Relaxed structures: P42/mnm GeO2(110) on P-4m2 AlInAs2(100) [zincblende (110)]

4 cells of GeO2(110) on 3 of AlInAs2(100), with [001] along [001]; the film is strained by +2.6% and −0.2% in the plane and −0.7% along its normal. The learned potential PET-MAD placed the film on the substrate, for up to three pairs of terminations. DFT then relaxed up to 6 Å on each side of the interface, with the rest of the substrate held and the rest of the film rigid, and the same atoms of each slab alone.

The strained slab of P42/mnm GeO2(110) alone (48 Ge and 96 O atoms), relaxed in r2SCAN+rVV10:
144
Lattice="0 5.8982 0 -12.4194 0 0 0 0 32" pbc="T T F"
O -9.313 0.931 7.037
O -3.111 0.934 7.033
O -9.313 3.881 7.031
O -3.112 3.881 7.035
O -11.268 2.417 8.136
Ge -9.316 2.408 8.079
O -7.367 2.413 8.128
O -5.064 2.412 8.132
Ge -3.112 2.407 8.081
O -1.16 2.415 8.139
O -11.269 5.364 8.133
Ge -9.316 5.354 8.08
O -7.365 5.361 8.128
O -5.067 5.362 8.129
Ge -3.113 5.357 8.079
O -1.159 5.366 8.138
Ge -6.217 0.938 8.405
Ge -0.004 0.941 8.405
Ge -6.216 3.886 8.404
Ge -0.005 3.89 8.405
O -9.324 0.931 9.457
O -3.111 0.93 9.459
O -9.324 3.879 9.461
O -3.109 3.882 9.458
O -6.216 0.936 10.194
O -0.012 0.938 10.193
O -6.219 3.886 10.193
O -0.009 3.886 10.193
Ge -9.326 0.936 11.309
Ge -3.114 0.936 11.309
Ge -9.325 3.886 11.311
Ge -3.113 3.885 11.309
O -10.543 2.412 11.37
O -8.105 2.411 11.374
Ge -6.218 2.411 11.42
O -4.334 2.412 11.368
O -1.891 2.41 11.366
Ge -0.007 2.412 11.422
O -10.544 5.359 11.368
O -8.103 5.36 11.375
Ge -6.216 5.361 11.421
O -4.333 5.36 11.366
O -1.893 5.36 11.363
Ge -0.008 5.361 11.422
O -6.218 0.937 12.568
O -0.008 0.937 12.568
O -6.218 3.886 12.568
O -0.008 3.886 12.568
O -9.321 0.937 13.253
O -3.111 0.937 13.253
O -9.321 3.886 13.253
O -3.111 3.886 13.253
Ge -6.216 0.936 14.456
Ge -0.007 0.936 14.456
O -11.219 2.417 14.454
Ge -9.321 2.411 14.456
O -7.423 2.406 14.457
O -5.01 2.417 14.454
Ge -3.111 2.411 14.456
O -1.213 2.406 14.457
Ge -6.216 3.885 14.456
Ge -0.007 3.885 14.456
O -11.219 5.366 14.454
Ge -9.321 5.36 14.456
O -7.423 5.355 14.457
O -5.01 5.366 14.454
Ge -3.111 5.36 14.456
O -1.213 5.355 14.457
O -9.323 0.937 15.658
O -3.113 0.937 15.658
O -9.323 3.886 15.658
O -3.113 3.886 15.658
O -6.216 0.937 16.343
O -0.006 0.937 16.343
O -6.216 3.886 16.343
O -0.006 3.886 16.343
Ge -9.321 0.936 17.546
Ge -3.112 0.936 17.546
O -10.528 2.406 17.547
O -8.114 2.417 17.544
Ge -6.216 2.411 17.546
O -4.318 2.406 17.547
O -1.905 2.417 17.544
Ge -0.006 2.411 17.546
Ge -9.321 3.885 17.546
Ge -3.112 3.885 17.546
O -10.528 5.355 17.547
O -8.114 5.366 17.544
Ge -6.216 5.36 17.546
O -4.318 5.355 17.547
O -1.905 5.366 17.544
Ge -0.006 5.36 17.546
O -6.218 0.937 18.748
O -0.008 0.937 18.748
O -6.218 3.886 18.748
O -0.008 3.886 18.748
O -9.321 0.937 19.433
O -3.111 0.937 19.433
O -9.321 3.886 19.433
O -3.111 3.886 19.433
O -11.204 2.411 20.629
Ge -9.323 2.41 20.578
O -7.441 2.411 20.629
O -4.995 2.411 20.629
Ge -3.113 2.41 20.578
O -1.231 2.411 20.629
O -11.204 5.36 20.629
Ge -9.323 5.36 20.578
O -7.441 5.36 20.629
O -4.995 5.36 20.629
Ge -3.113 5.36 20.578
O -1.231 5.36 20.629
Ge -6.218 0.935 20.683
Ge -0.008 0.935 20.683
Ge -6.218 3.884 20.683
Ge -0.008 3.884 20.683
O -9.324 0.936 21.81
O -3.114 0.936 21.81
O -9.324 3.886 21.81
O -3.114 3.886 21.81
O -6.219 0.935 22.539
O -0.009 0.935 22.539
O -6.219 3.884 22.539
O -0.009 3.884 22.539
Ge -9.321 0.936 23.6
Ge -3.111 0.936 23.6
Ge -9.321 3.885 23.6
Ge -3.111 3.885 23.6
O -10.471 2.412 23.887
O -8.172 2.412 23.885
Ge -6.217 2.411 23.91
O -4.261 2.412 23.887
O -1.962 2.412 23.885
Ge -0.007 2.411 23.91
O -10.471 5.361 23.887
O -8.172 5.361 23.885
Ge -6.217 5.361 23.91
O -4.261 5.361 23.887
O -1.962 5.361 23.885
Ge -0.007 5.361 23.91
O -6.218 0.937 24.963
O -0.008 0.937 24.963
O -6.218 3.886 24.963
O -0.008 3.886 24.963

The interface (18 Al, 36 As, 48 Ge, 18 In and 96 O atoms), relaxed in r2SCAN+rVV10:
216
Lattice="0 5.8982 0 -12.4194 0 0 0 0 56" pbc="T T F"
As -8.284 1.471 6.734
As -4.144 1.471 6.734
As -0.004 1.471 6.734
Al -10.353 2.555 7.477
Al -6.213 2.555 7.477
Al -2.074 2.555 7.477
In -12.418 0.035 8.966
In -8.278 0.035 8.966
In -4.138 0.035 8.966
As -10.349 4.321 9.145
As -6.209 4.321 9.145
As -2.07 4.321 9.145
As -8.28 1.577 11.132
As -4.14 1.577 11.132
As 0 1.577 11.132
Al -10.35 2.933 11.187
Al -6.21 2.933 11.187
Al -2.07 2.933 11.187
In -8.28 0 13.23
In -4.14 0 13.23
In 0 0 13.23
As -10.35 4.297 13.23
As -6.21 4.297 13.23
As -2.07 4.297 13.23
As -8.28 1.601 15.3
As -4.14 1.601 15.3
As 0 1.601 15.3
Al -10.35 2.949 15.3
Al -6.21 2.949 15.3
Al -2.07 2.949 15.3
In -8.28 0 17.369
In -4.14 0 17.369
In 0 0 17.369
As -10.35 4.297 17.369
As -6.21 4.297 17.369
As -2.07 4.297 17.369
As -8.28 1.601 19.439
As -4.14 1.601 19.439
As 0 1.601 19.439
Al -10.35 2.949 19.439
Al -6.21 2.949 19.439
Al -2.07 2.949 19.439
In -8.28 0 21.509
In -4.14 0 21.509
In 0 0 21.509
As -10.35 4.297 21.509
As -6.21 4.297 21.509
As -2.07 4.297 21.509
As -8.28 1.601 23.579
As -4.14 1.601 23.579
As 0 1.601 23.579
Al -10.35 2.949 23.579
Al -6.21 2.949 23.579
Al -2.07 2.949 23.579
As -6.288 4.336 25.568
As -1.993 4.336 25.568
In -4.141 5.773 25.559
In -12.365 0.074 25.715
In -8.335 0.075 25.716
As -10.35 4.271 25.76
As -4.141 1.559 27.504
Al -6.123 2.99 27.591
Al -2.159 2.99 27.591
As -8.219 1.662 27.842
As -0.063 1.663 27.841
Al -10.351 2.954 27.929
As -5.475 4.172 29.648
As -2.806 4.171 29.65
In -7.88 5.64 29.64
In -0.405 5.643 29.639
In -4.142 0.707 29.957
As -10.353 4.421 29.961
O -7.203 0.794 31.462
O -1.084 0.795 31.46
O -7.372 3.847 31.504
O -0.916 3.847 31.505
O -9.178 2.278 32.549
Ge -10.354 3.833 32.538
Ge -4.144 0.862 32.594
O -11.529 2.277 32.55
Ge -7.261 2.341 32.584
Ge -1.027 2.341 32.584
O -5.356 2.405 32.647
O -2.932 2.406 32.646
O -5.344 5.21 32.718
O -2.943 5.21 32.717
Ge -7.235 5.264 32.718
Ge -1.053 5.265 32.717
O -11.541 5.363 32.667
O -9.165 5.362 32.666
Ge -10.353 0.873 32.886
Ge -4.144 3.803 32.864
O -7.245 0.879 33.885
O -1.041 0.879 33.886
O -7.303 3.791 33.918
O -0.987 3.792 33.918
O -4.144 0.871 34.545
O -10.356 3.802 34.528
O -10.353 0.882 34.651
O -4.144 3.8 34.651
Ge -7.248 0.869 35.773
Ge -1.039 0.87 35.773
O -12.243 2.338 35.802
O -8.465 2.337 35.803
O -6.039 2.334 35.797
Ge -4.144 2.319 35.806
O -2.249 2.334 35.798
Ge -10.354 2.362 35.811
Ge -7.253 3.808 35.779
Ge -1.036 3.808 35.779
O -12.243 5.29 35.786
Ge -10.354 5.267 35.8
O -8.464 5.291 35.788
O -6.041 5.291 35.78
Ge -4.144 5.303 35.798
O -2.247 5.292 35.781
O -10.355 0.863 36.989
O -4.145 0.863 36.989
O -10.355 3.812 36.989
O -4.145 3.812 36.989
O -7.248 0.863 37.673
O -1.038 0.863 37.673
O -7.248 3.812 37.673
O -1.038 3.812 37.673
Ge -10.353 0.862 38.876
Ge -4.144 0.862 38.876
O -11.56 2.333 38.877
O -9.146 2.344 38.874
Ge -7.248 2.338 38.876
O -5.35 2.333 38.877
O -2.937 2.344 38.874
Ge -1.039 2.338 38.876
Ge -10.353 3.811 38.876
Ge -4.144 3.811 38.876
O -11.56 5.282 38.877
O -9.146 5.293 38.874
Ge -7.248 5.287 38.876
O -5.35 5.282 38.877
O -2.937 5.293 38.874
Ge -1.039 5.287 38.876
O -7.25 0.863 40.079
O -1.04 0.863 40.079
O -7.25 3.812 40.079
O -1.04 3.812 40.079
O -10.353 0.863 40.764
O -4.143 0.863 40.764
O -10.353 3.812 40.764
O -4.143 3.812 40.764
Ge -7.248 0.862 41.966
Ge -1.039 0.862 41.966
O -12.251 2.344 41.964
Ge -10.353 2.338 41.967
O -8.455 2.333 41.967
O -6.042 2.344 41.964
Ge -4.143 2.338 41.967
O -2.245 2.333 41.967
Ge -7.248 3.811 41.966
Ge -1.039 3.811 41.966
O -12.251 5.293 41.964
Ge -10.353 5.287 41.967
O -8.455 5.282 41.967
O -6.042 5.293 41.964
Ge -4.143 5.287 41.967
O -2.245 5.282 41.967
O -10.355 0.863 43.169
O -4.145 0.863 43.169
O -10.355 3.812 43.169
O -4.145 3.812 43.169
O -7.248 0.863 43.854
O -1.038 0.863 43.854
O -7.248 3.812 43.854
O -1.038 3.812 43.854
O -11.578 2.337 45.049
O -9.131 2.337 45.049
Ge -7.25 2.337 44.998
O -5.368 2.337 45.049
O -2.922 2.337 45.049
Ge -1.04 2.337 44.998
O -11.578 5.286 45.049
O -9.131 5.286 45.049
Ge -7.25 5.286 44.998
O -5.368 5.286 45.049
O -2.922 5.286 45.049
Ge -1.04 5.286 44.998
Ge -10.355 0.862 45.103
Ge -4.145 0.862 45.103
Ge -10.355 3.811 45.103
Ge -4.145 3.811 45.103
O -7.251 0.863 46.231
O -1.042 0.863 46.231
O -7.251 3.812 46.231
O -1.042 3.812 46.231
O -10.356 0.862 46.959
O -4.146 0.862 46.959
O -10.356 3.811 46.959
O -4.146 3.811 46.959
Ge -7.248 0.863 48.021
Ge -1.039 0.863 48.021
Ge -7.248 3.812 48.021
Ge -1.039 3.812 48.021
O -12.309 2.339 48.305
Ge -10.354 2.338 48.331
O -8.398 2.338 48.308
O -6.099 2.339 48.305
Ge -4.144 2.338 48.331
O -2.188 2.338 48.308
O -12.309 5.288 48.305
Ge -10.354 5.287 48.331
O -8.398 5.288 48.308
O -6.099 5.288 48.305
Ge -4.144 5.287 48.331
O -2.188 5.288 48.308
O -10.355 0.864 49.384
O -4.145 0.864 49.384
O -10.355 3.813 49.384
O -4.145 3.813 49.384
